Relaxed structures from a DFT study of the CsCl-type RuAl(110) / about 10 Å of melt-quenched Ti3SiN4 / CsCl-type RuAl(110) junction

They can include metastable forms and reference structures, such as a clean host or a free molecule. Learned potentials proposed many of the starting structures, and made any amorphous part.

The stack (60 Al, 32 N, 60 Ru, 8 Si and 24 Ti atoms), relaxed in r2SCAN under constraints:
184
Lattice="8.9491 0 0 2.983 8.4373 0 0 0 43" pbc="T T F"
Al 1.492 0 6.5
Al 4.475 0 6.5
Al 7.458 0 6.5
Ru 2.983 2.109 6.5
Ru 5.966 2.109 6.5
Ru 8.949 2.109 6.5
Al 1.492 4.219 6.5
Al 4.475 4.219 6.5
Al 7.458 4.219 6.5
Ru 2.983 6.328 6.5
Ru 5.966 6.328 6.5
Ru 8.949 6.328 6.5
Ru 0 0 8.609
Ru 2.983 0 8.609
Ru 5.966 0 8.609
Al 1.492 2.109 8.609
Al 4.475 2.109 8.609
Al 7.458 2.109 8.609
Ru 2.983 4.219 8.609
Ru 5.966 4.219 8.609
Ru 8.949 4.219 8.609
Al 4.475 6.328 8.609
Al 7.458 6.328 8.609
Al 10.441 6.328 8.609
Ru 2.975 2.114 10.704
Ru 5.963 2.11 10.701
Ru 8.96 2.106 10.719
Al 4.469 4.219 10.705
Al 7.469 4.216 10.684
Al 10.435 4.22 10.71
Ru 2.978 6.32 10.726
Ru 5.964 6.324 10.724
Ru 8.954 6.324 10.727
Al 4.464 8.43 10.689
Al 7.448 8.435 10.69
Al 10.462 8.436 10.691
Ru 2.946 0.011 12.79
Al 4.443 2.122 12.802
Al 7.478 2.092 12.797
Ru 2.967 4.231 12.814
Ru 6.004 4.215 12.78
Ru 8.928 4.213 12.84
Al 7.457 6.339 12.848
Ru 3.002 8.416 12.837
Ru 8.97 8.434 12.758
Al 1.5 2.122 12.856
Al 4.464 6.32 12.87
Al 10.441 6.321 12.894
Al 4.465 0.073 14.669
Al 4.521 4.213 14.735
Al 10.4 4.301 14.838
Al 10.451 8.33 14.806
Al 1.524 0.013 14.889
Al 7.442 4.221 14.913
Ru 5.961 2.091 14.961
Ru 8.913 2.072 15.085
Ru 2.962 2.197 15.139
Ru 5.957 6.322 15.083
Ru 3.017 6.291 15.206
Ru 8.884 6.394 15.159
Ti 7.44 1.611 17
Si 4.761 2.41 16.958
Si 5.119 5.58 17.141
Ti 7.214 7.387 17.1
Ti 1.165 2.655 17.166
Ti 10.25 6.46 17.343
N 3.062 2.658 17.366
N 3.366 5.914 17.377
Ti 3.756 7.859 17.723
N 4.789 0.842 17.818
N 5.38 3.897 17.945
Ti 8.145 4.721 17.935
N 10.073 4.526 18.027
N 10.696 8.346 18.064
N 5.645 6.94 18.257
N 8.435 2.596 18.388
N 8.421 6.654 18.478
Ti 3.06 4.412 18.828
Ti 2.956 1.045 18.862
Ti 8.769 8.393 19.215
N 1.116 0.206 19.579
Ti 8.378 1.06 19.63
Si 5.951 3.745 19.648
Ti 9.593 3.682 19.884
N 2.506 2.653 20
N 7.472 4.606 19.953
Ti 6.438 6.467 20.053
N 4.836 4.901 20.229
N 5.758 2.205 20.351
N 2.103 5.325 20.446
N 7.059 8.39 20.386
N 10.019 8.315 20.809
Si 4.61 7.939 21.117
N 8.622 2.431 21.216
Ti 3.86 1.841 21.302
Si 10.63 6.77 21.305
Ti 3.798 5.157 21.695
Ti 6.94 1.691 21.852
N 3.251 7.179 22.016
Ti 7.991 7.734 22.046
N 2.257 0.795 22.098
Ti 8.053 4.495 22.072
Ti 1.368 2.581 22.325
N 6.791 6.234 22.332
N 9.33 6.314 22.324
N 3.215 3.356 22.63
N 6.78 3.336 23.063
N 4.758 1.01 23.183
N 4.664 5.019 23.625
N 7.309 0.586 23.705
N 9.594 4.052 23.74
Ti 5.033 3.091 23.815
Si 5.963 6.12 23.848
Ti 3.121 7.992 23.899
N 0.806 1.506 24.021
Ti 2.768 0.869 24.092
Ti 2.774 4.527 24.307
Ti 9.37 6.016 24.257
N 5.164 7.576 24.354
Ti 7.735 2.326 24.468
N 2.272 6.394 24.5
Si 5.781 0.522 24.664
Si 1.044 2.873 25.083
N 7.077 5.895 25.179
Ru 5.726 2.517 26.245
Ru 8.436 7.153 26.303
Ru 5.595 7.076 26.412
Ru 2.724 2.848 26.512
Ru 2.569 6.852 26.495
Al 7.069 4.689 26.602
Al 1.093 0.621 26.848
Al 4.034 0.713 26.831
Al 4.207 4.87 26.771
Al 7.213 0.54 26.876
Ru 8.598 2.712 26.854
Al 10.036 4.868 26.929
Ru 5.653 4.836 28.725
Al 4.149 6.932 28.705
Al 10.062 6.935 28.733
Al 7.073 6.963 28.733
Ru 2.619 0.626 28.824
Ru 5.6 0.587 28.792
Al 4.15 2.736 28.801
Ru 2.661 4.851 28.828
Ru 8.522 4.867 28.811
Ru 8.606 0.578 28.885
Al 1.198 2.75 28.87
Al 7.031 2.686 28.864
Al 1.15 0.627 30.949
Al 4.12 0.617 30.925
Al 7.084 0.617 30.937
Ru 2.643 2.736 30.929
Ru 5.598 2.73 30.918
Ru 8.592 2.734 30.915
Al 4.141 4.843 30.913
Al 7.084 4.838 30.934
Al 10.081 4.84 30.914
Ru 2.63 6.942 30.905
Ru 5.606 6.944 30.892
Ru 8.589 6.939 30.9
Ru 2.627 0.618 33.016
Ru 5.61 0.618 33.016
Ru 8.593 0.618 33.016
Al 1.135 2.727 33.016
Al 4.118 2.727 33.016
Al 7.101 2.727 33.016
Ru 2.627 4.836 33.016
Ru 5.61 4.836 33.016
Ru 8.593 4.836 33.016
Al 4.118 6.946 33.016
Al 7.101 6.946 33.016
Al 10.084 6.946 33.016
Al 1.135 0.618 35.125
Al 4.118 0.618 35.125
Al 7.101 0.618 35.125
Ru 2.627 2.727 35.125
Ru 5.61 2.727 35.125
Ru 8.593 2.727 35.125
Al 4.118 4.836 35.125
Al 7.101 4.836 35.125
Al 10.084 4.836 35.125
Ru 2.627 6.946 35.125
Ru 5.61 6.946 35.125
Ru 8.593 6.946 35.125

The stack (60 Al, 32 N, 60 Ru, 8 Si and 24 Ti atoms), relaxed in r2SCAN under constraints:
184
Lattice="8.9491 0 0 2.983 8.4373 0 0 0 43" pbc="T T F"
Al 1.492 0 6.5
Al 4.475 0 6.5
Al 7.458 0 6.5
Ru 2.983 2.109 6.5
Ru 5.966 2.109 6.5
Ru 8.949 2.109 6.5
Al 1.492 4.219 6.5
Al 4.475 4.219 6.5
Al 7.458 4.219 6.5
Ru 2.983 6.328 6.5
Ru 5.966 6.328 6.5
Ru 8.949 6.328 6.5
Ru 0 0 8.609
Ru 2.983 0 8.609
Ru 5.966 0 8.609
Al 1.492 2.109 8.609
Al 4.475 2.109 8.609
Al 7.458 2.109 8.609
Ru 2.983 4.219 8.609
Ru 5.966 4.219 8.609
Ru 8.949 4.219 8.609
Al 4.475 6.328 8.609
Al 7.458 6.328 8.609
Al 10.441 6.328 8.609
Al 1.506 0.002 10.7
Al 4.468 0 10.688
Ru 2.987 2.115 10.726
Ru 5.961 2.11 10.73
Ru 8.957 2.113 10.725
Al 1.493 4.224 10.686
Al 4.482 4.212 10.704
Al 7.451 4.218 10.705
Ru 2.994 6.327 10.719
Ru 5.955 6.325 10.702
Ru 8.939 6.328 10.718
Al 10.437 8.435 10.685
Ru 5.949 0.033 12.792
Ru 8.946 0.012 12.786
Al 7.467 2.123 12.847
Ru 2.977 4.218 12.801
Ru 5.963 4.212 12.832
Ru 8.973 4.195 12.815
Al 4.487 6.324 12.846
Al 7.412 6.298 12.799
Al 10.429 6.334 12.784
Ru 6.006 8.42 12.819
Al 1.525 2.073 12.866
Al 4.481 2.117 12.904
Al 7.403 0.05 14.753
Al 1.549 4.123 14.802
Al 4.353 4.226 14.813
Al 7.623 4.237 14.846
Al 4.509 8.352 14.751
Al 4.491 0.057 14.907
Ru 8.897 6.444 14.946
Ru 2.869 6.335 15.02
Ru 2.996 2.016 15.143
Ru 8.973 2.016 15.073
Ru 6.051 2.249 15.13
Ru 5.947 6.24 15.203
N 11.925 8.422 16.154
N 9.258 3.815 16.283
Si 5.977 4.392 16.744
Ti 9.857 5.704 16.844
Ti 1.409 1.107 17.224
N 2.814 2.52 17.17
Ti 4.743 1.907 17.298
Ti 3.738 6.66 17.323
Ti 7.246 0.429 17.427
Ti 6.763 7.031 17.532
Ti 8.405 3.347 17.881
N 8.117 8.435 17.86
N 5.118 7.946 18.003
N 6.995 4.954 18.131
N 10.8 6.995 18.181
N 6.723 2.116 18.315
N 3.935 5.159 18.722
N 9.193 1.568 18.755
Ti 2.817 3.437 18.854
N 9.685 4.551 18.953
N 4.341 2.324 19.302
Ti 5.688 3.707 19.272
Si 10.319 6.068 19.546
Ti 4.804 0.399 19.821
Ti 7.968 5.395 20.014
Ti 7.626 1.61 20.089
Ti 1.532 0.922 20.155
N 7.083 7.003 20.241
Si 3.987 5.961 20.267
N 7.357 3.463 20.585
N 2.19 2.858 20.73
N 4.487 7.517 20.671
N 2.388 5.845 20.934
N 6.366 0.431 20.983
N 5.015 4.891 21.134
N 3.484 0.648 21.433
Ti 9.477 3.487 21.38
N 9.137 1.495 21.524
Si 5.966 7.417 21.53
N 8.721 5.328 21.85
Ti 9.753 7.102 21.869
Ti 6.138 3.74 22.169
Ti 3.32 4.509 22.391
Ti 2.456 1.851 22.635
Ti 5.188 1.081 22.682
N 4.392 2.91 22.668
Si 8.457 1.002 23.038
N 5.723 7 23.205
N 11.187 7.741 23.202
N 1.347 3.679 23.269
N 8.495 7.579 23.33
N 7.018 1.936 23.401
Ti 8.803 5.022 23.719
N 6.753 4.534 23.877
N 0.939 1.168 24.035
N 3.928 5.14 24.073
N 3.796 1.206 24.237
Si 5.541 5.693 24.406
Ti 3.795 7.576 24.499
Ti 6.985 7.841 24.533
Ti 3.991 3.097 24.805
Ti 9.876 7.402 24.752
Si 1.133 2.752 24.861
Si 6.948 3.003 24.851
Ru 5.509 7.14 26.52
Ru 8.509 3.11 26.56
Ru 5.506 3.082 26.722
Al 9.987 5.218 26.723
Ru 8.462 7.307 26.728
Ru 11.492 7.33 26.675
Al 1.076 0.903 26.848
Al 3.973 0.975 26.823
Al 6.999 0.966 26.844
Ru 2.487 3.068 26.764
Al 3.948 5.177 26.792
Al 7.034 5.167 26.874
Ru 2.527 0.91 28.892
Ru 5.495 0.95 28.88
Ru 8.498 0.962 28.874
Al 3.997 3.05 28.939
Al 9.97 3.047 28.913
Al 7.022 3.057 28.901
Ru 5.49 5.143 28.89
Ru 2.505 5.173 28.869
Ru 8.519 5.157 28.88
Al 6.975 7.249 28.883
Al 4.033 7.26 28.87
Al 9.979 7.292 28.895
Al 1.029 0.943 30.998
Al 4.016 0.944 31.003
Al 6.997 0.943 30.989
Ru 2.515 3.051 31.012
Ru 5.51 3.051 31.01
Ru 8.488 3.055 31.015
Al 4.005 5.16 30.995
Al 6.999 5.163 30.989
Al 9.984 5.171 31
Ru 5.502 7.266 31.006
Ru 8.483 7.273 30.995
Ru 11.478 7.278 30.993
Ru 2.522 0.945 33.098
Ru 5.505 0.945 33.098
Ru 8.488 0.945 33.098
Al 4.013 3.055 33.098
Al 6.997 3.055 33.098
Al 9.98 3.055 33.098
Ru 2.522 5.164 33.098
Ru 5.505 5.164 33.098
Ru 8.488 5.164 33.098
Al 4.013 7.273 33.098
Al 6.997 7.273 33.098
Al 9.98 7.273 33.098
Al 1.03 0.945 35.208
Al 4.013 0.945 35.208
Al 6.997 0.945 35.208
Ru 2.522 3.055 35.208
Ru 5.505 3.055 35.208
Ru 8.488 3.055 35.208
Al 4.013 5.164 35.208
Al 6.997 5.164 35.208
Al 9.98 5.164 35.208
Ru 5.505 7.273 35.208
Ru 8.488 7.273 35.208
Ru 11.471 7.273 35.208

The stack (60 Al, 32 N, 60 Ru, 8 Si and 24 Ti atoms), relaxed in r2SCAN under constraints:
184
Lattice="8.9491 0 0 2.983 8.4373 0 0 0 43" pbc="T T F"
Al 1.492 0 6.5
Al 4.475 0 6.5
Al 7.458 0 6.5
Ru 2.983 2.109 6.5
Ru 5.966 2.109 6.5
Ru 8.949 2.109 6.5
Al 1.492 4.219 6.5
Al 4.475 4.219 6.5
Al 7.458 4.219 6.5
Ru 2.983 6.328 6.5
Ru 5.966 6.328 6.5
Ru 8.949 6.328 6.5
Ru 0 0 8.609
Ru 2.983 0 8.609
Ru 5.966 0 8.609
Al 1.492 2.109 8.609
Al 4.475 2.109 8.609
Al 7.458 2.109 8.609
Ru 2.983 4.219 8.609
Ru 5.966 4.219 8.609
Ru 8.949 4.219 8.609
Al 4.475 6.328 8.609
Al 7.458 6.328 8.609
Al 10.441 6.328 8.609
Al 1.489 0.003 10.696
Ru 2.973 2.104 10.713
Ru 5.965 2.113 10.699
Ru 8.946 2.121 10.708
Al 1.495 4.22 10.719
Al 4.476 4.215 10.718
Al 7.452 4.222 10.716
Ru 3.005 6.322 10.704
Ru 5.964 6.329 10.714
Ru 8.944 6.322 10.714
Al 7.466 8.436 10.691
Al 10.436 8.429 10.69
Ru 3.008 0.01 12.802
Ru 5.953 0.02 12.813
Ru 8.94 0.022 12.785
Al 4.465 2.121 12.801
Al 7.428 2.109 12.809
Ru 2.979 4.189 12.845
Ru 8.935 4.188 12.84
Al 4.509 6.322 12.844
Al 7.44 6.32 12.817
Al 10.48 6.318 12.753
Al 1.47 2.111 12.857
Ru 5.977 4.214 12.854
Al 1.498 0.007 14.714
Al 7.485 8.36 14.822
Al 10.45 8.365 14.809
Al 1.481 4.177 14.873
Al 4.467 4.303 14.854
Al 7.465 4.286 14.884
Ru 9.034 6.268 14.893
Ru 3.032 6.361 14.982
Ru 5.826 2.128 15.075
Ru 8.75 2.035 15.188
Ru 2.907 2.11 15.204
Ru 6.051 6.368 15.269
N 4.424 1.305 16.42
N 7.293 2.933 16.356
Si 1.253 1.633 16.923
Si 4.504 6.96 16.911
Si 2.74 5.402 17
Ti 8.69 6.006 17.175
Ti 6.539 1.14 17.407
Ti 6.138 4.127 17.356
Ti 6.779 8.337 17.506
N 1.634 0.079 17.708
N 4.057 4.417 17.669
N 8.632 7.802 17.945
Ti 3.416 2.643 17.98
N 10.427 5.728 18.079
N 1.329 2.566 18.447
N 7.659 4.753 18.412
N 5.978 2.567 18.664
N 7.992 0.787 18.754
Ti 8.262 2.854 18.872
Ti 10.185 7.333 19.117
N 3.824 0.983 19.279
Ti 4.211 5.681 19.398
Ti 0.733 0.311 19.536
Si 4.95 2.128 19.97
N 3.82 3.452 19.993
N 5.901 6.621 19.975
N 3.001 7.053 20.203
Ti 7.549 5.299 20.255
Ti 1.746 2.927 20.379
Ti 7.259 7.958 20.501
N 8.919 6.752 20.559
N 8.61 3.467 20.769
N 1.247 1.146 21.334
N 5.653 1.587 21.427
N 2.051 4.643 21.434
Ti 10.676 6.443 21.727
Ti 3.891 4.104 21.816
N 5.981 4.726 21.796
Ti 7.108 3.083 21.946
Ti 5.027 6.837 21.94
N 6.454 8.133 22.212
Ti 9.67 3.813 22.654
Ti 2.732 1.455 22.805
N 3.155 7.149 22.897
Si 5.889 0.807 23.01
Ti 0.251 0.659 23.084
N 7.432 1.516 23.317
N 8.932 7.52 23.367
N 7.996 4.36 23.543
N 4.136 4.082 23.753
Ti 6.043 4.796 23.831
N 1.161 2.332 23.898
N 4.522 1.344 24.011
N 10.587 4.938 24.144
N 5.344 6.548 24.113
Ti 7.018 7.8 24.227
Ti 3.319 5.848 24.412
Ti 8.965 5.954 24.515
Ti 7.953 2.809 24.821
Si 4.45 2.835 24.974
N 6.137 3.271 25.087
Si 1.648 3.446 25.228
Si 4.731 7.9 25.199
N 7.656 6.629 25.798
Ru 3.232 3.31 26.911
Ru 3.247 7.483 26.901
Ru 9.115 7.548 27.019
Ru 6.266 7.579 26.994
Ru 6.216 3.26 27.099
Ru 9.193 3.296 27.058
Al 7.72 1.131 27.247
Al 7.699 5.309 27.207
Al 4.698 5.415 27.244
Al 10.651 5.464 27.201
Al 1.726 1.227 27.253
Al 4.671 1.217 27.3
Al 1.728 3.318 29.24
Al 4.696 3.311 29.247
Ru 3.204 5.42 29.237
Ru 6.208 5.409 29.234
Al 4.699 7.51 29.179
Al 7.71 7.53 29.244
Al 10.664 7.532 29.207
Ru 3.197 1.188 29.277
Ru 6.203 1.2 29.277
Ru 9.193 1.187 29.269
Al 7.7 3.295 29.259
Ru 9.176 5.425 29.253
Ru 3.218 7.525 31.341
Ru 6.191 7.524 31.344
Al 1.721 1.202 31.379
Al 4.709 1.2 31.37
Al 7.69 1.2 31.368
Ru 3.213 3.309 31.353
Ru 6.2 3.313 31.364
Ru 9.182 3.314 31.355
Al 4.706 5.417 31.351
Al 7.689 5.421 31.358
Al 10.673 5.417 31.357
Ru 9.187 7.526 31.356
Ru 3.215 1.198 33.454
Ru 6.198 1.198 33.454
Ru 9.181 1.198 33.454
Al 1.724 3.307 33.454
Al 4.707 3.307 33.454
Al 7.69 3.307 33.454
Ru 3.215 5.416 33.454
Ru 6.198 5.416 33.454
Ru 9.181 5.416 33.454
Al 4.707 7.526 33.454
Al 7.69 7.526 33.454
Al 10.673 7.526 33.454
Al 1.724 1.198 35.564
Al 4.707 1.198 35.564
Al 7.69 1.198 35.564
Ru 3.215 3.307 35.564
Ru 6.198 3.307 35.564
Ru 9.181 3.307 35.564
Al 4.707 5.416 35.564
Al 7.69 5.416 35.564
Al 10.673 5.416 35.564
Ru 3.215 7.526 35.564
Ru 6.198 7.526 35.564
Ru 9.181 7.526 35.564

One of the parted halves (30 Al and 30 Ru atoms), relaxed in r2SCAN with the first 24 atoms held:
60
Lattice="8.9491 0 0 2.983 8.4373 0 0 0 43" pbc="T T F"
Al 1.492 0 6.5
Al 4.475 0 6.5
Al 7.458 0 6.5
Ru 2.983 2.109 6.5
Ru 5.966 2.109 6.5
Ru 8.949 2.109 6.5
Al 1.492 4.219 6.5
Al 4.475 4.219 6.5
Al 7.458 4.219 6.5
Ru 2.983 6.328 6.5
Ru 5.966 6.328 6.5
Ru 8.949 6.328 6.5
Ru 0 0 8.609
Ru 2.983 0 8.609
Ru 5.966 0 8.609
Al 1.492 2.109 8.609
Al 4.475 2.109 8.609
Al 7.458 2.109 8.609
Ru 2.983 4.219 8.609
Ru 5.966 4.219 8.609
Ru 8.949 4.219 8.609
Al 4.475 6.328 8.609
Al 7.458 6.328 8.609
Al 10.441 6.328 8.609
Al 1.491 0.004 10.702
Al 4.475 0.004 10.702
Al 7.458 0.005 10.702
Ru 2.983 2.113 10.712
Ru 5.966 2.114 10.712
Ru 8.949 2.114 10.711
Al 4.474 4.223 10.702
Al 7.458 4.223 10.702
Al 10.441 4.223 10.702
Ru 2.983 6.332 10.712
Ru 5.966 6.332 10.712
Ru 8.95 6.332 10.712
Ru 2.983 0.007 12.796
Ru 5.967 0.007 12.796
Ru 8.949 0.007 12.796
Al 1.492 2.116 12.821
Al 4.475 2.116 12.821
Al 7.458 2.117 12.821
Ru 2.983 4.226 12.796
Ru 5.966 4.226 12.795
Ru 8.949 4.226 12.796
Al 4.474 6.335 12.821
Al 7.458 6.335 12.821
Al 10.441 6.335 12.821
Al 1.492 0.01 14.885
Al 4.474 0.011 14.885
Al 7.458 0.01 14.886
Ru 2.983 2.12 14.911
Ru 5.967 2.119 14.911
Ru 8.95 2.12 14.911
Al 4.475 4.228 14.885
Al 7.458 4.229 14.884
Al 10.44 4.229 14.886
Ru 2.983 6.338 14.911
Ru 5.966 6.338 14.911
Ru 8.949 6.339 14.912

One of the parted halves (30 Al and 30 Ru atoms, net moment 5.9 μB), relaxed in r2SCAN with the first 24 atoms held:
60
Lattice="8.9491 0 0 2.983 8.4373 0 0 0 43" pbc="T T F"
Al 1.492 0 6.5
Al 4.475 0 6.5
Al 7.458 0 6.5
Ru 2.983 2.109 6.5
Ru 5.966 2.109 6.5
Ru 8.949 2.109 6.5
Al 1.492 4.219 6.5
Al 4.475 4.219 6.5
Al 7.458 4.219 6.5
Ru 2.983 6.328 6.5
Ru 5.966 6.328 6.5
Ru 8.949 6.328 6.5
Ru 0 0 8.609
Ru 2.983 0 8.609
Ru 5.966 0 8.609
Al 1.492 2.109 8.609
Al 4.475 2.109 8.609
Al 7.458 2.109 8.609
Ru 2.983 4.219 8.609
Ru 5.966 4.219 8.609
Ru 8.949 4.219 8.609
Al 4.475 6.328 8.609
Al 7.458 6.328 8.609
Al 10.441 6.328 8.609
Al 1.491 0.003 10.705
Al 4.475 0.003 10.705
Al 7.457 0.003 10.705
Ru 2.983 2.112 10.711
Ru 5.966 2.112 10.711
Ru 8.949 2.112 10.711
Al 4.474 4.221 10.705
Al 7.457 4.221 10.705
Al 10.44 4.221 10.705
Ru 2.983 6.331 10.711
Ru 5.966 6.331 10.711
Ru 8.949 6.33 10.711
Ru 2.982 0.004 12.801
Ru 5.966 0.005 12.803
Ru 8.949 0.005 12.802
Al 1.491 2.114 12.817
Al 4.474 2.114 12.817
Al 7.457 2.114 12.817
Ru 2.982 4.224 12.802
Ru 5.966 4.224 12.802
Ru 8.949 4.223 12.802
Al 4.474 6.333 12.816
Al 7.458 6.333 12.816
Al 10.44 6.333 12.816
Al 1.491 0.007 14.891
Al 4.474 0.006 14.891
Al 7.457 0.007 14.891
Ru 2.983 2.116 14.913
Ru 5.965 2.115 14.914
Ru 8.949 2.116 14.914
Al 4.474 4.225 14.891
Al 7.457 4.225 14.891
Al 10.441 4.225 14.891
Ru 2.983 6.335 14.913
Ru 5.965 6.334 14.913
Ru 8.949 6.335 14.913

One of the parted halves (30 Al, 32 N, 30 Ru, 8 Si and 24 Ti atoms), relaxed in r2SCAN with the first 24 atoms held:
124
Lattice="8.9491 0 0 2.983 8.4373 0 0 0 43" pbc="T T F"
Ru 2.627 0.618 33.016
Ru 5.61 0.618 33.016
Ru 8.593 0.618 33.016
Al 1.135 2.727 33.016
Al 4.118 2.727 33.016
Al 7.101 2.727 33.016
Ru 2.627 4.836 33.016
Ru 5.61 4.836 33.016
Ru 8.593 4.836 33.016
Al 4.118 6.946 33.016
Al 7.101 6.946 33.016
Al 10.084 6.946 33.016
Al 1.135 0.618 35.125
Al 4.118 0.618 35.125
Al 7.101 0.618 35.125
Ru 2.627 2.727 35.125
Ru 5.61 2.727 35.125
Ru 8.593 2.727 35.125
Al 4.118 4.836 35.125
Al 7.101 4.836 35.125
Al 10.084 4.836 35.125
Ru 2.627 6.946 35.125
Ru 5.61 6.946 35.125
Ru 8.593 6.946 35.125
N 8.657 6.13 16.748
N 11.141 8.103 16.742
Ti 7.385 7.454 16.908
Ti 7.171 1.176 17.061
Si 5.133 5.648 17.179
Si 4.197 2.49 17.51
N 8.517 2.457 17.51
N 5.11 0.931 17.568
Ti 3.844 7.922 17.65
Ti 8.405 4.434 17.661
Ti 10.418 6.441 17.656
N 5.32 3.913 17.805
N 3.494 6.008 17.825
Ti 1.624 2.503 17.965
N 5.911 6.953 18.152
N 10.27 4.431 18.26
Ti 3.322 0.408 18.865
N 1.12 0.67 19.24
N 3.343 2.492 19.172
Ti 3.166 4.487 19.15
N 7.469 4.898 19.294
Ti 6.122 0.391 19.433
Si 6.017 3.96 19.422
N 10.04 6.932 19.477
Ti 8.505 1.897 19.551
Ti 9.459 5.007 20.136
N 6.086 2.431 20.172
Ti 6.532 6.504 20.233
N 4.97 5.002 20.303
N 7.421 8.381 20.472
Si 4.612 8.301 20.801
N 7.608 0.568 20.852
N 2.297 4.724 20.903
Si 10.716 7.311 21.054
Ti 4.032 1.876 21.204
N 8.684 3.302 21.151
N 2.206 1.224 21.739
N 3.411 7.281 21.683
Ti 7.185 2.193 21.774
Ti 3.929 5.186 21.825
Ti 1.576 3.129 22.124
N 9.52 6.563 22.062
Ti 8.037 7.849 22.222
N 6.831 6.335 22.398
Ti 8.201 4.759 22.583
N 3.425 3.297 22.801
N 4.723 1.097 23.263
N 6.996 3.383 23.345
Ti 3.293 8.218 23.616
N 0.662 1.825 23.739
N 4.771 5.109 23.688
N 7.223 0.308 23.795
N 9.893 4.514 23.756
Ti 2.716 1.312 23.875
Ti 5.165 3.17 23.905
Si 5.946 6.34 23.926
Ti 9.894 6.646 24.165
N 5.232 7.893 24.195
Ti 2.895 4.655 24.392
N 2.789 6.607 24.52
Ti 7.715 2.054 24.597
Si 5.647 0.535 24.75
Si 9.894 3.119 24.934
N 6.966 5.991 25.279
Ru 5.689 2.496 26.332
Ru 8.457 7.09 26.29
Ru 2.656 2.848 26.411
Ru 2.657 6.888 26.529
Ru 5.591 7.044 26.527
Al 7.081 4.671 26.588
Al 1.125 0.655 26.822
Ru 8.623 2.709 26.793
Al 4.212 4.828 26.827
Al 7.205 0.514 26.932
Al 4.012 0.69 26.851
Al 10.027 4.947 26.863
Ru 5.665 4.825 28.743
Al 7.069 6.964 28.728
Ru 2.61 0.644 28.837
Ru 5.591 0.588 28.81
Al 4.138 2.741 28.782
Al 7.06 2.687 28.843
Al 1.182 2.763 28.849
Ru 2.642 4.848 28.808
Ru 8.537 4.874 28.789
Al 4.147 6.927 28.755
Al 10.07 6.937 28.759
Ru 8.624 0.589 28.888
Al 4.119 0.619 30.934
Al 7.091 0.617 30.936
Ru 2.64 2.739 30.923
Ru 5.602 2.728 30.91
Ru 8.595 2.736 30.915
Al 4.138 4.84 30.902
Al 7.094 4.834 30.929
Al 10.078 4.84 30.908
Ru 2.629 6.938 30.918
Ru 5.614 6.943 30.898
Ru 8.587 6.94 30.904
Al 1.147 0.625 30.958

One of the parted halves (30 Al, 32 N, 30 Ru, 8 Si and 24 Ti atoms, net moment 4.1 μB), relaxed in r2SCAN with the first 24 atoms held:
124
Lattice="8.9491 0 0 2.983 8.4373 0 0 0 43" pbc="T T F"
Ru 2.627 0.618 33.016
Ru 5.61 0.618 33.016
Ru 8.593 0.618 33.016
Al 1.135 2.727 33.016
Al 4.118 2.727 33.016
Al 7.101 2.727 33.016
Ru 2.627 4.836 33.016
Ru 5.61 4.836 33.016
Ru 8.593 4.836 33.016
Al 4.118 6.946 33.016
Al 7.101 6.946 33.016
Al 10.084 6.946 33.016
Al 1.135 0.618 35.125
Al 4.118 0.618 35.125
Al 7.101 0.618 35.125
Ru 2.627 2.727 35.125
Ru 5.61 2.727 35.125
Ru 8.593 2.727 35.125
Al 4.118 4.836 35.125
Al 7.101 4.836 35.125
Al 10.084 4.836 35.125
Ru 2.627 6.946 35.125
Ru 5.61 6.946 35.125
Ru 8.593 6.946 35.125
N 8.652 6.131 16.722
N 11.128 8.107 16.715
Ti 7.368 7.451 16.854
Ti 7.151 1.17 17.059
Si 5.118 5.657 17.179
Si 4.162 2.488 17.515
N 8.493 2.462 17.509
N 5.078 0.928 17.584
Ti 8.405 4.44 17.644
Ti 3.821 7.938 17.632
Ti 10.405 6.455 17.65
N 5.28 3.917 17.809
N 3.482 6.028 17.83
Ti 1.609 2.503 17.978
N 5.901 6.97 18.148
N 10.257 4.442 18.25
Ti 3.275 0.403 18.881
Ti 3.157 4.493 19.14
N 1.091 0.679 19.235
N 3.327 2.485 19.183
N 7.457 4.904 19.275
Ti 6.125 0.38 19.41
Si 6.006 3.961 19.409
Ti 8.466 1.902 19.546
N 10.027 6.932 19.479
Ti 9.448 4.994 20.135
N 6.09 2.433 20.156
Ti 6.525 6.483 20.238
N 4.969 5.008 20.302
N 7.43 8.383 20.467
Si 4.587 8.317 20.796
N 7.587 0.567 20.867
N 2.288 4.722 20.897
N 8.671 3.304 21.15
Si 10.706 7.309 21.056
Ti 4.03 1.878 21.2
N 2.204 1.227 21.731
N 3.408 7.28 21.674
Ti 7.168 2.199 21.773
Ti 3.921 5.178 21.823
Ti 1.564 3.134 22.13
N 9.515 6.565 22.07
Ti 8.03 7.846 22.217
N 6.817 6.338 22.393
Ti 8.195 4.762 22.586
N 3.415 3.296 22.802
N 4.722 1.093 23.259
N 6.99 3.386 23.346
Ti 3.289 8.22 23.619
N 0.658 1.826 23.737
N 4.764 5.11 23.686
N 7.221 0.307 23.808
N 9.887 4.514 23.757
Ti 2.714 1.318 23.872
Ti 5.158 3.17 23.901
Si 5.938 6.341 23.926
Ti 9.889 6.647 24.171
N 5.227 7.895 24.193
Ti 2.89 4.655 24.394
N 2.786 6.608 24.52
Ti 7.71 2.055 24.597
Si 5.641 0.536 24.75
Si 9.89 3.118 24.935
N 6.964 5.991 25.275
Ru 5.685 2.496 26.332
Ru 8.453 7.089 26.293
Ru 2.653 2.847 26.411
Ru 2.655 6.887 26.529
Ru 5.588 7.042 26.526
Al 7.078 4.671 26.586
Al 1.122 0.655 26.822
Ru 8.619 2.708 26.793
Al 4.21 4.827 26.827
Al 7.202 0.513 26.932
Al 4.008 0.689 26.85
Al 10.024 4.946 26.864
Ru 5.663 4.824 28.742
Al 7.067 6.963 28.728
Ru 2.607 0.643 28.836
Ru 5.588 0.587 28.81
Al 4.136 2.741 28.782
Al 7.058 2.686 28.844
Al 1.18 2.763 28.849
Ru 2.64 4.848 28.808
Ru 8.534 4.873 28.788
Al 4.145 6.927 28.756
Al 10.068 6.937 28.759
Ru 8.622 0.589 28.887
Al 4.117 0.619 30.934
Al 7.089 0.617 30.935
Ru 2.639 2.739 30.922
Ru 5.601 2.728 30.909
Ru 8.594 2.735 30.914
Al 4.137 4.84 30.902
Al 7.093 4.833 30.929
Al 10.077 4.839 30.908
Ru 2.628 6.938 30.918
Ru 5.613 6.943 30.898
Ru 8.586 6.939 30.903
Al 1.146 0.624 30.958
